Relaxed structures: Pca21 ZrO2(210) on C2/c LaNbO4(010)

1 cell of ZrO2(210) on 2 of LaNbO4(010), with [001] along [001]; the film is strained by +4.0% and −4.7% in the plane and +0.9% along its normal. The learned potential PET-MAD placed the film on the substrate, for up to three pairs of terminations. DFT then relaxed up to 6 Å on each side of the interface, with the rest of the substrate held and the rest of the film rigid, and the same atoms of each slab alone.

The interface (16 La, 16 Nb, 128 O and 32 Zr atoms), relaxed in r2SCAN+rVV10:
192
Lattice="5.1926 0 0 0.8165 11.0834 0 0 0 56" pbc="T T F"
O 2.933 1.091 7.318
O 5.265 4.471 7.319
O 3.341 6.632 7.318
O 5.673 10.012 7.319
La 1.5 2.777 8.2
La 1.908 8.318 8.2
Nb 3.892 0.007 8.428
Nb 4.3 5.549 8.428
O 5.141 1.27 9.223
O 3.06 4.278 9.222
O 5.549 6.812 9.223
O 3.469 9.82 9.222
O 2.464 1.338 10.033
O 0.544 4.208 10.033
O 2.872 6.88 10.033
O 0.952 9.75 10.033
Nb 1.298 0.003 10.792
Nb 1.706 5.544 10.792
La 4.1 2.775 11.119
La 4.508 8.316 11.119
O 0.113 0.822 11.96
O 2.887 4.721 11.962
O 0.521 6.364 11.96
O 3.295 10.263 11.962
O 2.679 1.942 13.001
O 0.325 3.599 13.001
O 3.087 7.484 13.001
O 0.734 9.141 13.001
La 3.895 0 13.867
La 4.303 5.542 13.867
Nb 1.502 2.771 14.167
Nb 1.911 8.312 14.167
O 0.368 1.461 14.985
O 2.637 4.08 14.985
O 0.776 7.003 14.985
O 3.045 9.622 14.985
O 2.964 1.461 15.725
O 5.233 4.08 15.725
O 3.372 7.003 15.725
O 5.641 9.622 15.725
Nb 4.099 2.771 16.542
Nb 4.507 8.312 16.542
La 1.298 0 16.843
La 1.706 5.542 16.843
O 5.276 1.942 17.709
O 2.922 3.599 17.709
O 5.684 7.484 17.709
O 3.33 9.141 17.709
O 2.718 0.829 18.734
O 5.48 4.713 18.734
O 3.126 6.37 18.734
O 5.888 10.255 18.734
La 1.502 2.771 19.6
La 1.911 8.312 19.6
Nb 3.895 0 19.901
Nb 4.303 5.542 19.901
O 5.029 1.31 20.718
O 3.168 4.232 20.718
O 5.437 6.851 20.718
O 3.576 9.774 20.718
O 2.433 1.31 21.459
O 0.572 4.232 21.459
O 2.841 6.851 21.459
O 0.98 9.774 21.459
Nb 1.298 0 22.276
Nb 1.706 5.542 22.276
La 4.099 2.771 22.576
La 4.507 8.312 22.576
O 0.121 0.829 23.443
O 2.883 4.713 23.443
O 0.529 6.37 23.443
O 3.292 10.255 23.443
O 3.056 7.433 24.441
O 0.782 9.189 24.393
O 0.285 3.567 24.503
O 2.862 2.061 24.589
La 3.994 0.06 25.375
La 4.166 5.419 25.385
Nb 1.515 2.787 25.644
Nb 1.86 8.268 25.574
O 5.695 7.058 26.261
O 0.801 1.212 26.354
O 3.228 9.48 26.394
O 2.421 4.131 26.596
O 5.859 9.506 27.042
O 3.046 6.978 27.127
O 5.088 3.977 27.339
O 3.473 1.279 27.623
Nb 4.474 8.205 27.581
La 2.222 10.813 28.344
Nb 4.346 2.699 28.478
La 1.704 5.393 28.724
O 5.283 7.093 28.874
O 0.695 1.792 29.084
O 3.848 9.153 29.087
O 2.882 3.392 29.459
O 5.44 4.039 30.176
O 1.176 9.619 30.252
Zr 4.97 8.149 30.724
Zr 1.527 2.506 30.989
O 0.968 6.433 31.131
O 3.541 6.381 31.107
O 2.631 0.776 31.255
O 0.097 1.078 31.436
Zr 4.753 4.964 31.918
O 3.374 8.777 31.855
Zr 2.102 10.425 31.909
O 3.091 3.411 32.16
Zr 2.305 7.082 32.656
O 0.741 8.507 32.658
O 0.454 3.218 32.754
Zr 4.077 1.451 33.016
O 0.98 10.854 33.544
O 3.416 5.478 33.644
O 0.787 5.692 33.56
O 3.608 10.779 33.64
O 2.361 2.025 34.133
Zr 1.974 3.98 34.076
Zr 4.871 9.277 34.343
O 3.11 8.05 34.401
O 4.934 1.647 35.038
Zr 1.559 0.439 35.185
Zr 4.6 5.863 35.404
O 5.594 7.626 35.435
O 0.605 4.16 35.709
O 3.179 4.04 35.895
O 1.013 10.03 35.91
O 3.618 9.913 36.093
O 2.782 6.396 36.404
Zr 2.221 8.316 36.415
O 2.427 1.465 36.719
Zr 4.401 2.576 36.716
Zr 1.937 4.777 37.512
O 5.322 5.871 37.478
O 5.005 0.899 37.827
Zr 4.907 10.172 37.785
O 0.927 8.491 38.098
O 0.518 3.307 38.269
O 3.501 8.401 38.254
O 3.122 3.19 38.451
Zr 1.726 1.593 38.773
O 3.103 10.756 38.762
O 2.748 5.825 39.077
Zr 4.722 6.937 39.075
O 5.643 10.231 39.836
Zr 2.258 9.137 39.871
Zr 4.412 3.449 40.144
O 5.326 5.26 40.185
O 0.431 1.768 40.456
O 3.005 1.678 40.612
O 0.839 7.668 40.627
O 3.444 7.55 40.81
O 2.608 4.033 41.121
Zr 2.047 5.954 41.132
Zr 4.227 0.214 41.433
O 3.07 10.186 41.436
Zr 1.763 2.414 42.229
O 5.147 3.508 42.194
Zr 4.733 7.809 42.502
O 5.648 9.62 42.544
O 0.752 6.128 42.815
O 0.344 0.945 42.985
O 3.326 6.038 42.971
O 2.948 0.827 43.168
O 2.954 8.39 43.535
Zr 2.386 10.3 43.488
O 2.532 3.41 43.816
Zr 4.436 4.501 43.775
Zr 2.013 6.737 44.52
O 5.532 7.934 44.563
Zr 4.299 1.025 44.825
O 5.157 2.852 44.874
O 1.142 10.493 45.161
O 0.527 5.317 45.253
O 3.713 10.462 45.38
O 3.115 5.152 45.467
Zr 1.639 3.672 45.945
O 2.73 1.848 46.112
O 3.181 7.553 46.169
Zr 4.967 8.983 46.255
O 5.175 1.196 46.905
Zr 1.697 0.011 47.086
Zr 4.319 5.58 47.14
O 0.56 7.159 47.237
O 5.376 3.905 47.523
O 2.811 4.006 47.639
O 1.138 9.651 47.64
O 3.65 9.467 47.834
Zr 3.834 2.333 47.853
Zr 2.328 7.923 47.962
O 2.53 1.067 48.605
O 3.399 6.463 48.703

The strained slab of Pca21 ZrO2(210) alone (64 O and 32 Zr atoms), relaxed in r2SCAN+rVV10:
96
Lattice="5.1926 0 0 0.8165 11.0834 0 0 0 32" pbc="T T F"
O 0.353 3.947 6.811
O 0.884 9.563 6.789
Zr 4.954 8.097 7.441
O 0.917 6.498 7.622
Zr 1.422 2.553 7.658
O 3.546 6.397 7.733
O 5.219 1.113 7.761
O 2.599 0.814 7.864
O 3.22 8.8 8.239
Zr 2.008 10.445 8.228
Zr 4.757 4.931 8.359
O 3.041 3.458 8.589
Zr 2.269 7.036 9.202
O 0.633 8.449 9.252
Zr 4.021 1.383 9.449
O 0.388 3.142 9.356
O 0.98 10.869 9.948
O 0.792 5.649 10.037
O 3.405 5.451 10.197
O 3.606 10.757 10.161
O 2.404 2.029 10.623
Zr 1.977 3.976 10.623
O 3.108 8.05 10.887
Zr 4.859 9.308 10.902
O 4.947 1.589 11.583
Zr 1.552 0.445 11.672
Zr 4.595 5.853 11.909
O 5.595 7.606 11.955
O 0.607 4.152 12.224
O 3.179 4.024 12.409
O 1.013 10.014 12.424
O 3.617 9.896 12.606
O 2.781 6.379 12.917
Zr 2.22 8.3 12.928
O 2.426 1.448 13.232
Zr 4.4 2.56 13.23
Zr 1.936 4.76 14.026
O 5.321 5.854 13.991
O 5.004 0.883 14.341
Zr 4.906 10.155 14.299
O 0.926 8.474 14.611
O 0.517 3.291 14.782
O 3.5 8.384 14.767
O 3.122 3.173 14.965
Zr 1.725 1.576 15.287
O 3.102 10.739 15.276
O 2.748 5.809 15.591
Zr 4.721 6.92 15.588
O 5.642 10.214 16.349
Zr 2.258 9.12 16.384
Zr 4.411 3.432 16.657
O 5.326 5.243 16.699
O 0.431 1.751 16.97
O 3.005 1.661 17.126
O 0.839 7.651 17.14
O 3.443 7.534 17.323
O 2.607 4.016 17.634
Zr 2.046 5.937 17.645
Zr 4.226 0.197 17.947
O 3.069 10.169 17.949
Zr 1.762 2.397 18.743
O 5.147 3.491 18.708
Zr 4.732 7.793 19.015
O 5.647 9.603 19.057
O 0.752 6.111 19.328
O 0.343 0.928 19.499
O 3.326 6.021 19.484
O 2.948 0.811 19.682
O 2.954 8.373 20.049
Zr 2.386 10.283 20.002
O 2.531 3.393 20.329
Zr 4.435 4.484 20.289
Zr 2.012 6.72 21.034
O 5.531 7.918 21.077
Zr 4.298 1.008 21.339
O 5.156 2.836 21.387
O 1.141 10.477 21.675
O 0.527 5.301 21.766
O 3.713 10.445 21.893
O 3.114 5.135 21.98
Zr 1.639 3.655 22.459
O 2.729 1.831 22.626
O 3.181 7.536 22.683
Zr 4.966 8.966 22.769
O 5.174 1.18 23.419
Zr 2.513 11.077 23.6
Zr 4.318 5.564 23.653
O 0.559 7.143 23.751
O 5.375 3.888 24.037
O 2.81 3.99 24.153
O 1.137 9.634 24.153
O 3.649 9.45 24.348
Zr 3.833 2.316 24.366
Zr 2.328 7.906 24.475
O 2.529 1.05 25.118
O 3.399 6.447 25.217
